Relaxed structures: I-43d Sc4C3(100) on Fm-3m MgS(100)

1 cell of Sc4C3(100) on 4 of MgS(100), with [001] along [011]; the film is strained by +1.8% and +1.8% in the plane and −0.8% along its normal. The learned potential PET-MAD placed the film on the substrate, for up to three pairs of terminations. DFT then relaxed up to 6 Å on each side of the interface, with the rest of the substrate held and the rest of the film rigid, and the same atoms of each slab alone.

The interface (39 C, 28 Mg, 28 S and 52 Sc atoms), relaxed in r2SCAN+rVV10:
147
Lattice="7.3259 0 0 0 7.3259 0 0 0 53.76" pbc="T T F"
S 1.83 1.828 6.603
S 5.493 1.828 6.603
S 1.83 5.491 6.603
S 5.493 5.491 6.603
Mg 3.66 3.662 6.787
Mg 7.323 3.662 6.787
Mg 3.66 7.325 6.787
Mg 7.323 7.325 6.787
Mg 1.831 1.831 9.214
Mg 5.494 1.831 9.214
Mg 1.831 5.494 9.214
Mg 5.494 5.494 9.214
S -0.001 3.66 9.294
S 3.662 3.66 9.294
S -0.001 7.323 9.294
S 3.662 7.323 9.294
Mg 0 0 11.858
Mg 3.663 0 11.858
S 1.831 1.831 11.858
S 5.494 1.831 11.858
Mg 0 3.663 11.858
Mg 3.663 3.663 11.858
S 1.831 5.494 11.858
S 5.494 5.494 11.858
S 0 0 14.448
S 3.663 0 14.448
Mg 1.831 1.831 14.448
Mg 5.494 1.831 14.448
S 0 3.663 14.448
S 3.663 3.663 14.448
Mg 1.831 5.494 14.448
Mg 5.494 5.494 14.448
Mg 0 0 17.038
Mg 3.663 0 17.038
S 1.831 1.831 17.038
S 5.494 1.831 17.038
Mg 0 3.663 17.038
Mg 3.663 3.663 17.038
S 1.831 5.494 17.038
S 5.494 5.494 17.038
S 0.026 7.3 19.535
Mg 5.502 1.831 19.579
Mg 1.855 5.447 19.6
Mg 1.854 1.841 19.716
S 0.018 3.648 19.683
S 3.666 3.639 19.716
Mg 5.48 5.451 19.716
S 3.659 7.309 19.66
Mg 0.033 7.241 21.934
S 5.559 1.745 22.09
S 1.828 5.495 22.217
Mg 3.689 7.306 22.252
Mg 0.002 3.674 22.373
S 5.523 5.53 22.372
S 1.805 1.729 22.479
Mg 3.719 3.623 22.513
Sc 6.513 1.595 24.419
Sc 1.036 5.545 24.666
C 0.033 3.605 25.061
Sc 2.248 2.877 25.393
C 0.283 0.169 25.596
Sc 5.094 3.808 25.595
C 4.69 1.491 25.839
C 3.007 5.135 25.766
Sc 5.435 6.712 26.21
Sc 2.588 7.301 26.387
C 0.351 6.796 26.905
Sc 7.193 1.721 27.255
Sc 0.42 4.611 27.378
C 1.967 2.439 27.6
C 5.568 4.277 27.717
Sc 4.172 1.846 28.009
Sc 3.372 4.737 27.977
C 3.746 6.954 28.476
Sc 5.9 6.543 29.095
Sc 1.562 7.194 29.11
C 6.484 1.393 29.42
C 1.123 5.034 29.477
Sc 1.6 2.852 29.791
Sc 5.939 3.578 29.792
C 3.77 3.217 30.346
Sc 4.13 1.046 30.887
Sc 3.406 5.388 30.885
C 1.939 0.541 31.229
C 5.601 5.89 31.23
Sc 7.075 1.045 31.575
Sc 0.463 5.386 31.575
C 0.105 3.215 32.121
Sc 2.276 2.862 32.666
Sc 5.259 3.571 32.666
C 4.764 1.384 33.016
C 2.775 5.05 33.015
Sc 5.263 6.515 33.358
Sc 2.276 7.241 33.359
C 0.107 6.88 33.913
Sc 7.068 1.724 34.452
Sc 0.468 4.709 34.454
C 1.938 2.227 34.797
C 5.602 4.204 34.796
Sc 4.126 1.723 35.142
Sc 3.412 4.708 35.142
C 3.768 6.878 35.688
Sc 5.939 6.525 36.233
Sc 1.596 7.234 36.233
C 6.438 1.387 36.582
C 1.101 5.047 36.583
Sc 1.6 2.852 36.925
Sc 5.939 3.578 36.926
C 3.77 3.217 37.48
Sc 4.13 1.046 38.021
Sc 3.406 5.388 38.019
C 1.939 0.541 38.363
C 5.601 5.89 38.364
Sc 7.075 1.045 38.709
Sc 0.463 5.386 38.709
C 0.105 3.215 39.255
Sc 2.276 2.862 39.8
Sc 5.259 3.571 39.8
C 2.775 5.05 40.149
C 4.764 1.384 40.15
Sc 5.263 6.515 40.492
Sc 2.276 7.241 40.493
C 0.107 6.88 41.047
Sc 7.068 1.724 41.586
Sc 0.468 4.709 41.588
C 1.926 2.142 41.874
C 5.638 4.165 41.953
Sc 3.436 4.726 42.248
Sc 4.103 1.762 42.277
C 3.875 6.873 42.947
Sc 6.061 6.45 43.325
Sc 1.686 0.027 43.416
C 1.246 5.151 43.626
C 6.61 1.324 43.803
Sc 1.548 2.957 43.982
Sc 5.862 3.486 44.147
C 3.694 3.137 44.32
Sc 4.379 0.781 45.069
Sc 3.51 5.247 45.052
C 5.683 5.645 45.479
C 2.035 0.416 45.666
Sc 0.616 5.605 45.655
Sc 7.155 1.343 46.008
C 0.694 3.432 46.274
C 5.046 2.207 46.621
Sc 2.724 2.352 46.631
Sc 6.026 3.997 47.137

The strained slab of I-43d Sc4C3(100) alone (39 C and 52 Sc atoms), relaxed in r2SCAN+rVV10:
91
Lattice="7.3259 0 0 0 7.3259 0 0 0 35.84" pbc="T T F"
Sc 6.663 1.44 6.505
Sc 0.722 5.326 6.824
C 0.113 3.292 7.4
C 0.4 0.1 7.732
Sc 2.285 2.769 7.707
Sc 5.257 3.728 7.801
C 4.794 1.447 7.948
C 2.871 4.917 7.977
Sc 5.56 6.63 8.322
Sc 2.609 7.089 8.447
C 0.411 6.693 9.02
Sc 7.243 1.649 9.375
Sc 0.52 4.538 9.571
C 2.03 2.283 9.824
C 5.637 4.234 9.905
Sc 4.223 1.688 10.155
Sc 3.444 4.634 10.165
C 3.796 6.846 10.615
Sc 5.948 6.446 11.246
Sc 1.628 7.135 11.258
C 6.527 1.301 11.581
C 1.211 4.96 11.657
Sc 1.65 2.763 11.957
Sc 5.989 3.488 11.959
C 3.82 3.127 12.513
Sc 4.18 0.957 13.053
Sc 3.455 5.298 13.052
C 1.989 0.451 13.395
C 5.651 5.801 13.396
Sc 7.125 0.956 13.742
Sc 0.513 5.297 13.741
C 0.155 3.126 14.288
Sc 2.326 2.773 14.833
Sc 5.309 3.482 14.832
C 4.814 1.295 15.183
C 2.825 4.961 15.181
Sc 5.313 6.426 15.524
Sc 2.325 7.151 15.526
C 0.157 6.79 16.08
Sc 7.118 1.635 16.619
Sc 0.517 4.62 16.62
C 1.988 2.138 16.963
C 5.652 4.114 16.962
Sc 4.176 1.634 17.308
Sc 3.462 4.619 17.309
C 3.818 6.789 17.855
Sc 5.989 6.436 18.399
Sc 1.646 7.145 18.399
C 6.488 1.298 18.748
C 1.151 4.958 18.75
Sc 1.65 2.763 19.091
Sc 5.989 3.488 19.093
C 3.82 3.127 19.647
Sc 4.18 0.957 20.187
Sc 3.455 5.298 20.186
C 1.989 0.451 20.529
C 5.651 5.801 20.53
Sc 7.125 0.956 20.876
Sc 0.513 5.297 20.875
C 0.155 3.126 21.421
Sc 2.326 2.773 21.966
Sc 5.309 3.482 21.966
C 4.814 1.295 22.317
C 2.825 4.961 22.315
Sc 5.313 6.426 22.658
Sc 2.325 7.151 22.66
C 0.157 6.79 23.214
Sc 7.118 1.635 23.752
Sc 0.517 4.62 23.754
C 1.976 2.052 24.04
C 5.688 4.076 24.119
Sc 4.153 1.672 24.444
Sc 3.486 4.637 24.414
C 3.924 6.783 25.113
Sc 6.111 6.361 25.492
Sc 1.736 7.264 25.583
C 1.296 5.062 25.792
C 6.66 1.235 25.969
Sc 1.598 2.868 26.148
Sc 5.912 3.397 26.313
C 3.743 3.048 26.487
Sc 4.429 0.691 27.235
Sc 3.56 5.157 27.218
C 5.733 5.556 27.645
C 2.085 0.327 27.833
Sc 0.666 5.515 27.822
Sc 7.205 1.253 28.174
C 0.744 3.343 28.44
C 5.096 2.118 28.788
Sc 2.774 2.263 28.797
Sc 6.076 3.908 29.304
